Relaxed structures: amorphous Zr64Hf16Y15Ti5 oxide

A learned potential made each cell by melting and quenching, and DFT then relaxed it at 0 K.

A cell of the glass, with its volume free (Hf5O67Ti2Y6Zr22), relaxed in r2SCAN+rVV10:
102
Lattice="10.8752 0 0 0 10.8752 0 0 0 10.8752" pbc="T T T"
O 0.727 5.481 0.222
O 2.038 3.154 0.315
O 6.84 3.669 0.329
O 4.238 1.358 0.376
O 9.129 2.188 0.4
O 0.439 0.232 0.461
O 8.328 9.133 0.541
O 3.046 6.946 0.578
O 3.182 9.534 0.761
O 5.694 6.13 0.934
O 9.025 5.443 0.958
O 3.821 4.437 1.412
O 0.547 8.019 1.412
Y 7.532 7.352 1.459
O 5.665 8.861 1.47
Zr 8.371 3.41 1.803
Zr 7.475 10.618 1.831
O 2.142 1.125 1.925
Zr 4.082 0.14 1.993
Zr 10.724 6.031 2.065
Hf 2.461 8.117 2.088
O 9.553 10.461 2.222
O 10.543 3.025 2.318
Zr 2.525 3.232 2.377
Zr 0.118 0.99 2.502
O 7.778 1.633 2.602
Zr 5.156 5.234 2.718
O 9.384 7.368 2.938
O 5.796 0.076 3.036
O 1.297 4.961 3.048
O 6.61 3.883 3.13
O 3.873 6.901 3.226
O 7.639 9.107 3.303
O 4.022 1.861 3.353
O 6.601 6.61 3.388
O 3.338 9.59 3.406
O 9.333 4.932 3.587
O 1.424 7.565 3.945
Y 5.466 8.636 3.923
Zr 9.676 9.202 3.931
O 0.625 10.26 3.856
O 3.671 4.331 3.967
O 1.486 2.441 4.07
Y 6.213 2.016 4.225
O 9.958 1.666 4.31
Hf 10.729 3.686 4.374
Hf 8.188 6.503 4.673
Zr 2.665 5.909 4.794
Zr 2.075 9.179 5.077
Zr 3.037 1.846 5.234
O 8.622 10.458 5.378
O 9.399 7.872 5.494
O 1.009 4.939 5.632
O 5.658 10.076 5.67
O 6.61 7.702 5.753
O 3.466 7.851 5.803
Ti 9.183 1.381 5.906
O 7.611 2.308 6.007
O 4.765 2.406 5.99
O 8.183 5.286 6.142
O 2.742 0.041 6.159
O 10.014 3.248 6.285
O 3.787 5.333 6.441
Ti 7.319 9.508 6.376
O 0.703 9.27 6.503
O 2.26 2.731 6.842
Y 5.009 6.953 7.222
O 10.119 0.819 7.365
Zr 8.045 3.893 7.514
Zr 0.735 4.054 7.512
Y 4.676 10.811 7.592
Zr 4.165 3.655 7.725
Y 10.238 7.958 7.67
O 6.02 4.684 7.79
O 8.106 8.487 7.808
O 6.903 10.627 7.797
Zr 1.142 10.871 7.831
O 0.094 5.938 8.099
O 4.943 1.856 8.498
O 2.392 4.432 8.677
O 9.971 3.679 8.798
O 2.824 0.15 8.936
O 7.688 2.299 8.875
O 5.072 9.029 8.9
O 0.758 1.672 9.138
O 8.062 5.296 9.125
O 0.549 9.412 9.079
O 4.398 6.383 9.349
Hf 9.545 1.635 9.47
Zr 7.37 9.414 9.463
O 9.133 10.543 9.609
O 4.636 3.892 9.845
Hf 9.949 5.551 9.868
O 9.765 7.54 9.902
Zr 6.216 5.314 9.961
O 6.721 7.5 10.111
Zr 5.955 2.07 10.196
Zr 2.141 1.202 10.596
Zr 2.854 5.036 10.554
Zr 4.666 8.052 10.686
O 6.65 0.227 10.82
Zr 10.374 9.32 10.872

A cell of the glass, with its volume free (Hf6O66Ti2Y4Zr22), relaxed in r2SCAN+rVV10:
100
Lattice="10.7551 0 0 0 10.7551 0 0 0 10.7551" pbc="T T T"
O 6.935 5.402 0.008
Hf 8.99 5.206 0.301
Zr 9.732 8.691 0.809
Zr 0.752 1.411 0.928
O 4.755 6.232 0.877
O 8.134 7.398 1.029
Zr 7.632 1.92 1.118
O 3.795 3.374 1.053
Zr 5.617 4.441 1.305
O 2.334 6.006 1.458
O 5.692 8.638 1.524
O 0.256 10.254 1.46
O 3.188 8.853 1.621
Zr 4.58 10.585 1.629
O 9.532 1.619 1.715
O 1.244 3.307 1.653
O 0.497 7.793 1.876
O 2.809 0.898 2.029
O 8.46 9.78 2.128
O 6.188 0.874 2.182
O 7.388 3.805 2.187
O 9.71 5.329 2.293
Zr 4.209 7.239 2.568
Zr 2.832 3.049 2.897
O 6.34 6.185 2.925
Zr 0.849 6.11 3.045
Zr 7.193 8.409 2.962
Y 1.563 9.517 3.062
O 4.572 4.295 3.304
Ti 8.048 5.491 3.253
Zr 9.514 0.287 3.396
O 0.653 1.025 3.557
O 2.584 7.398 3.736
O 8.543 7.193 3.901
O 1.845 4.553 4.03
O 5.238 8.346 3.998
O 10.31 9.533 4.487
O 8.508 1.462 4.625
O 7.419 9.529 4.716
O 2.952 2.191 4.752
O 7.742 4.685 4.801
O 0.32 6.971 4.759
Hf 5.621 4.508 5.012
O 2.248 10.022 5.096
O 4.923 0.351 5.443
Zr 1.366 1.012 5.47
O 6.135 2.619 5.506
Zr 6.863 0.558 5.601
O 0.24 2.895 5.746
Zr 9.55 8.024 5.77
O 5.314 6.267 5.915
Y 2.191 7.938 5.873
Zr 5.816 8.249 5.962
Y 8.877 3.182 6.051
Hf 1.939 4.118 6.074
O 4.045 4.079 6.285
O 7.637 7.469 6.45
Zr 4.322 1.945 6.536
O 2.271 5.985 6.746
O 9.635 6.019 6.844
O 2.308 2.297 7.093
O 4.065 8.305 7.126
O 6.237 9.844 7.247
O 0.549 0.429 7.271
O 0.503 8.07 7.303
O 9.184 9.503 7.333
O 7.647 1.257 7.353
O 7.414 4.374 7.471
Ti 7.875 6.099 7.744
O 0.953 4.276 7.982
Y 4.135 5.952 8.011
O 3.915 0.736 8.182
O 5.471 2.633 8.22
O 9.441 2.782 8.154
Zr 0.591 2.23 8.376
Zr 0.266 6.15 8.448
O 6.246 6.682 8.572
Hf 0.181 9.674 8.631
Hf 7.764 10.264 8.618
Zr 4.441 9.626 8.734
Zr 7.443 2.777 8.895
O 8.979 6.268 9.254
O 2.25 9.441 9.278
O 3.8 4.292 9.437
O 2.224 6.292 9.415
O 6.401 9.201 9.654
O 0.173 0.785 9.822
Zr 4.188 2.28 9.759
O 4.218 7.889 9.875
O 9.239 9.598 9.857
O 7.619 1.003 10.004
O 0.288 7.931 9.982
O 1.988 2.461 10.054
O 0.158 5.055 10.378
O 4.518 0.277 10.542
Hf 6.175 7.348 10.543
O 8.612 3.358 10.565
O 6.028 2.848 10.729
Zr 2.159 4.541 10.711
Zr 2.251 7.897 10.651

A cell of the glass, with its volume free (Hf5O65TiY6Zr22), relaxed in r2SCAN+rVV10:
99
Lattice="10.7462 0 0 0 10.7462 0 0 0 10.7462" pbc="T T T"
O 9.738 1.108 0.239
O 1.61 2.89 0.261
O 4.259 3.137 0.309
Ti 3.041 1.6 0.409
O 4.498 5.469 0.733
O 6.184 8.777 0.658
Zr 0.268 6.774 0.834
Zr 2.583 4.675 0.857
Y 10.368 9.933 0.918
O 6.955 2.088 0.977
Zr 6.18 0.177 1.104
O 8.973 6.16 1.167
O 2.323 6.757 1.347
Hf 5.925 4.159 1.412
Zr 4.725 7.386 1.359
O 3.419 9.149 1.44
O 0.625 4.919 1.694
O 8.165 10.172 1.707
Y 9.32 2.589 1.855
O 3.046 1.376 2.144
O 6.343 6.121 2.161
O 0.138 7.993 2.455
O 7.847 4.054 2.731
O 0.811 10.332 2.684
O 2.894 4.156 2.856
Hf 8.224 6.117 2.946
Zr 2.129 8.602 2.919
O 5.855 10.577 3.071
O 0.316 2.651 3.238
O 5.447 3.264 3.153
O 4.015 7.475 3.302
O 8.222 1.395 3.524
Zr 1.622 1.109 3.646
Zr 7.877 10.055 3.701
Zr 0.993 4.516 3.794
O 8.065 7.938 3.792
O 10.053 5.713 3.974
O 2.981 10.236 4.099
Hf 7.151 2.826 4.331
Hf 4.073 3.729 4.602
Zr 4.773 0.122 4.867
O 2.859 2.176 4.891
O 1.805 8.037 4.867
O 2.62 5.319 5.045
Y 10.306 7.642 5.11
O 5.363 5.189 5.184
Zr 4.111 6.895 5.202
O 5.546 2.062 5.303
O 9.163 9.68 5.348
O 6.627 10.206 5.463
O 8.113 4.07 5.557
O 1.117 0.435 5.654
O 0.762 3.708 5.785
O 4.237 8.923 5.77
O 9.398 1.699 5.858
Hf 2.337 9.523 6.301
O 5.926 7.326 6.428
O 8.634 7.151 6.523
O 3.652 0.501 6.637
Zr 7.416 8.741 6.62
Zr 9.696 3.362 6.829
Zr 10.032 0.122 6.915
O 3.484 3.706 6.947
Y 7.013 5.483 6.88
O 0.307 6.257 6.894
Zr 2.201 1.997 6.953
O 0.466 9.006 6.989
O 3.103 6.875 7.089
Zr 1.847 5.138 7.279
O 8.723 9.558 8.047
O 0.9 0.762 8.098
O 0.745 3.396 8.152
O 8.436 4.328 8.188
Zr 4.646 7.546 8.207
O 5.287 5.549 8.308
O 6.06 9.145 8.26
O 3.235 9.341 8.278
O 9.281 1.765 8.367
Y 10.185 7.71 8.408
Y 4.997 0.477 8.467
O 6.023 2.449 8.546
O 3.264 1.961 8.839
Zr 4.395 3.83 8.952
O 7.679 6.994 9.024
O 2.699 4.928 9.331
Zr 0.324 1.991 9.687
Zr 7.722 2.295 9.691
O 10.49 5.982 9.731
O 7.063 0.252 9.875
Zr 7.527 8.915 9.877
Zr 8.566 5.349 9.991
O 4.125 7.721 10.114
O 1.017 8.408 10.325
Zr 2.754 9.341 10.255
O 6.851 4.254 10.376
O 9.358 3.465 10.53
O 9.317 8.425 10.515
O 1.616 0.345 10.634
O 4.412 0.259 10.614

A cell of the glass, with its volume free (Hf6O66Ti2Y4Zr22), relaxed in r2SCAN+rVV10:
100
Lattice="10.7454 0 0 0 10.7454 0 0 0 10.7454" pbc="T T T"
O 9.59 9.998 0.039
O 4.74 0.276 0.246
Zr 10.655 3.601 0.308
O 10.064 7.128 0.321
Hf 8.445 8.406 0.382
O 4.144 8.148 0.582
Zr 7.331 5.144 0.821
O 1.554 0.02 0.94
Hf 4.05 6.027 0.939
Y 3.275 1.805 0.957
O 6.645 9.287 1.078
O 1.049 5.101 1.209
O 3.433 4.177 1.457
Zr 2.373 8.865 1.636
Zr 6.59 0.562 1.72
O 7.964 6.867 1.7
Zr 10.175 0.33 1.781
O 9.35 4.57 1.806
O 7.111 3.605 2.091
O 8.461 1.292 2.223
O 5.633 5.746 2.152
Zr 10.464 6.304 2.248
O 9.038 9.338 2.338
O 5.118 1.795 2.48
O 0.17 2.593 2.54
O 0.687 8.155 2.47
O 3.23 7.101 2.613
Zr 2.014 4.03 2.925
O 2.568 1.778 3.022
Y 6.368 7.878 3.031
Zr 8.905 3.104 3.335
O 3.149 9.767 3.416
O 6.038 10.273 3.38
Zr 5.777 4.046 3.636
O 1.11 5.622 3.644
O 0.266 10.61 3.564
Hf 4.319 0.57 3.927
O 3.784 4.146 4.015
Zr 9.969 8.789 4.087
O 9.669 6.697 4.151
O 7.196 2.495 4.308
O 6.668 5.678 4.421
Hf 1.183 1.483 4.526
Zr 3.161 7.81 4.584
O 7.894 8.331 4.609
O 5.079 8.09 4.805
O 9.917 1.793 5.046
O 1.473 3.482 5.008
O 8.911 4.265 5.038
O 0.996 8 5.164
O 3.178 1.62 5.407
Zr 8.132 6.295 5.583
O 3.101 6.069 5.702
O 4.95 0.021 5.76
O 5.514 3.462 5.758
Y 0.735 5.522 5.799
Zr 3.523 3.662 6.022
Y 6.612 9.417 6.03
O 9.8 9.572 6.036
O 1.248 0.26 6.179
Zr 7.496 2.989 6.277
Ti 9.673 0.621 6.467
O 7.883 0.708 6.523
O 3.052 8.825 6.541
O 7.063 7.461 6.946
Hf 3.376 0.253 7.027
Zr 0.949 8.993 6.954
O 9.722 5.949 7.093
O 7.417 4.895 7.247
O 2.155 4.382 7.434
O 9.262 3.014 7.644
Zr 3.382 6.666 7.669
O 1.39 6.993 7.654
O 3.737 2.162 7.897
O 4.631 5.08 7.896
O 6.874 2.38 8.224
O 10.121 0.549 8.29
Ti 9.117 4.759 8.383
O 4.987 10.446 8.376
Zr 6.411 6.315 8.507
O 2.088 10.287 8.465
O 4.793 7.726 8.593
O 10.644 8.638 8.717
Zr 5.435 1.527 9.218
Hf 3.068 3.888 9.168
Zr 8.682 1.716 9.293
O 0 4.91 9.413
O 8.096 5.823 9.601
Zr 0.728 6.897 9.63
O 7.124 8.25 9.585
O 2.784 5.896 9.768
Zr 0.632 10.313 9.794
Zr 5.345 9.147 10.054
O 4.561 2.978 10.231
O 8.69 3.513 10.217
O 7.145 0.886 10.345
O 1.8 2.893 10.337
O 5.652 5.705 10.422
O 1.644 8.445 10.548
O 10.313 1.568 10.7

A cell of the glass, with its volume free (Hf5O67Ti2Y6Zr22), relaxed in r2SCAN+rVV10:
102
Lattice="10.8571 0 0 0 10.8571 0 0 0 10.8571" pbc="T T T"
Hf 9.408 5.764 0.047
O 0.675 9.304 0.019
O 4.146 10.037 0.05
O 2.205 1.263 0.214
O 6.428 1.213 0.265
O 5.168 3.388 0.291
O 5.507 6.638 0.285
Zr 8.29 0.545 0.431
O 2.499 5.246 0.569
Zr 6.913 8.136 0.623
O 0.473 6.716 0.936
O 10.374 0.644 1.13
Hf 3.814 6.51 1.413
O 1.045 3.306 1.54
O 8.179 7.067 1.68
Zr 0.836 8.566 1.839
O 4.343 1.174 1.856
O 9.776 4.9 1.876
Zr 6.107 2.661 2.038
Zr 3.768 10.006 2.004
Hf 1.224 1.423 2.086
O 8.235 2.016 2.134
O 2.89 8.115 2.174
O 5.633 8.986 2.176
Zr 1.011 5.186 2.308
O 7.784 10.364 2.301
O 1.802 10.351 2.417
O 7.239 4.344 2.615
O 5.277 6.313 2.912
O 10.104 9.236 2.883
Zr 9.203 3.538 3.168
O 2.809 5.626 3.165
O 4.573 3.494 3.264
Zr 7.259 6.269 3.377
Zr 9.311 0.143 3.476
O 10.473 1.772 3.576
O 0.364 6.987 3.581
O 2.212 1.823 3.822
O 6.037 1.456 3.856
Zr 6.409 10 3.868
O 0.313 4.241 4.146
O 4.218 10.296 4.058
O 7.693 8.298 4.154
Zr 4.4 5.196 4.443
Zr 4.09 1.857 4.461
Zr 9.712 8.028 4.543
O 8.966 5.969 4.575
O 7.883 0.365 4.99
O 8.233 3.454 4.954
O 6.385 5.738 5.22
O 1.934 8.458 5.225
Ti 3.679 8.872 5.3
O 10.063 10.031 5.307
Y 0.716 2.342 5.49
O 4.284 7.162 5.506
Y 0.872 5.944 5.557
O 5.758 9.132 5.698
O 5.074 3.49 5.77
O 2.848 5.098 5.861
Zr 6.832 2.378 5.975
O 1.463 0.353 6.347
O 4.856 0.965 6.272
Ti 8.471 5.02 6.256
O 2.737 2.592 6.376
O 10.521 7.693 6.419
O 9.775 1.92 6.724
O 10.161 4.719 6.84
Zr 5.96 7.109 6.786
Zr 9.041 0.107 6.892
Zr 1.098 9.265 6.953
O 3.5 9.655 6.961
O 7.885 6.587 7.181
O 7.707 9.435 7.342
O 7.562 3.788 7.368
Hf 5.875 10.325 7.374
O 7.193 1.06 7.467
Zr 3.672 4.185 7.454
Zr 3.008 0.961 7.565
O 5.189 5.526 7.929
O 1.958 7.843 8.227
O 10.348 9.934 8.185
O 5.378 8.439 8.357
O 2.302 4.987 8.64
Y 8.885 8.105 8.568
Y 9.655 3.176 8.657
O 4.65 0.204 8.822
O 0.84 2.027 8.844
O 2.039 10.414 8.807
O 3.697 2.57 8.932
Zr 3.543 8.977 9.191
O 10.37 6.958 9.49
O 9.288 1.107 9.61
Zr 1.447 6.491 9.778
Zr 0.396 0.253 9.912
Y 6.309 5.003 9.853
O 0.049 4.586 10.034
O 7.77 6.817 10.013
O 8.289 4.218 10.204
Y 1.887 3.387 10.276
O 3.106 7.531 10.508
O 7.958 9.526 10.452
Hf 4.458 1.334 10.589

A cell of the glass, with its volume free (Hf6O67TiY6Zr22), relaxed in r2SCAN+rVV10:
102
Lattice="10.9347 0 0 0 10.9347 0 0 0 10.9347" pbc="T T T"
O 1.839 2.342 0.321
O 5.149 8.791 0.311
Hf 4.622 10.706 0.45
Hf 3.931 3.002 0.677
O 0.365 4.728 0.669
O 8.168 2.742 0.778
Zr 1.911 8.601 0.785
O 8.559 8.563 0.867
O 7.833 5.644 1
O 10.418 1.004 1.11
O 5.065 4.698 1.096
O 0.008 7.908 1.313
O 5.764 2.165 1.35
O 3.45 0.915 1.599
Y 4.679 6.889 1.688
Zr 6.833 4.025 1.972
Zr 10.084 9.94 2.009
O 1.247 10.153 2.07
Zr 1.483 1.354 2.208
O 3.237 8.468 2.266
O 8.301 0.046 2.468
O 2.655 5.537 2.491
Hf 8.416 6.921 2.482
O 5.3 10.505 2.495
O 3.218 3.013 2.635
Zr 0.806 4.908 2.615
O 6.661 7.96 2.554
Zr 9.301 1.905 2.697
O 0.261 2.932 2.805
O 8.562 3.73 3.09
Zr 4.736 1.528 3.295
Zr 6.936 9.767 3.402
O 10.63 0.506 3.517
O 5.653 3.512 3.52
O 9.217 8.667 3.527
O 10.261 6.104 3.558
O 7.496 5.795 3.849
O 4.824 6.228 3.845
O 2.62 0.767 3.994
Hf 3.812 4.522 4.027
Y 2.555 9.449 4.028
O 6.399 0.689 4.458
O 1.8 4.353 4.727
O 9.018 1.963 4.861
O 1.842 7.438 4.936
Zr 10.72 7.766 4.901
O 0.498 9.643 4.924
O 4.253 2.441 5.134
Zr 8.559 4.351 5.069
O 6.708 8.904 5.303
Zr 10.466 0.436 5.585
Y 6.156 6.499 5.659
O 3.815 10.232 5.709
Zr 3.071 1.19 6.041
Zr 7.206 1.583 6.052
O 0.996 1.708 6.057
O 7.032 3.544 6.07
O 4.091 5.15 6.09
O 8.306 5.967 6.303
O 10.134 4.16 6.39
Zr 1.168 3.788 6.523
Hf 2.801 6.778 6.589
O 10.246 7.635 6.718
O 4.583 7.797 6.679
Zr 5.509 9.697 6.689
O 8.776 0.469 6.897
O 5.823 0.725 7.21
O 1.157 5.684 7.242
O 3.008 2.949 7.387
O 0 10.326 7.402
Zr 9.86 5.865 7.689
O 6.125 5.635 7.914
O 2.343 8.287 7.934
O 2.757 0.448 8.01
Zr 4.602 4.326 8.061
O 3.463 5.919 8.461
Ti 9.621 0.203 8.617
O 5.924 9.111 8.581
Hf 1.545 9.928 8.622
O 0.834 3.521 8.805
Zr 2.259 2.053 9.233
O 9.037 4.587 9.165
O 0.353 0.988 9.311
O 8.615 1.628 9.326
O 8.308 7.204 9.277
Y 4.221 7.821 9.287
O 0.001 6.629 9.354
O 8.89 9.722 9.448
O 6.144 3.565 9.479
Zr 7.231 5.424 9.655
O 3.39 3.837 9.819
Y 1.696 5.391 9.86
O 4.4 1.487 10.166
O 0.484 9.361 10.231
Zr 9.942 8.012 10.308
Zr 6.993 8.757 10.273
O 2.992 9.831 10.315
Zr 6.862 1.85 10.353
Y 10.247 2.911 10.411
O 5.97 6.844 10.366
O 6.589 10.83 10.716
O 2.853 7.007 10.912
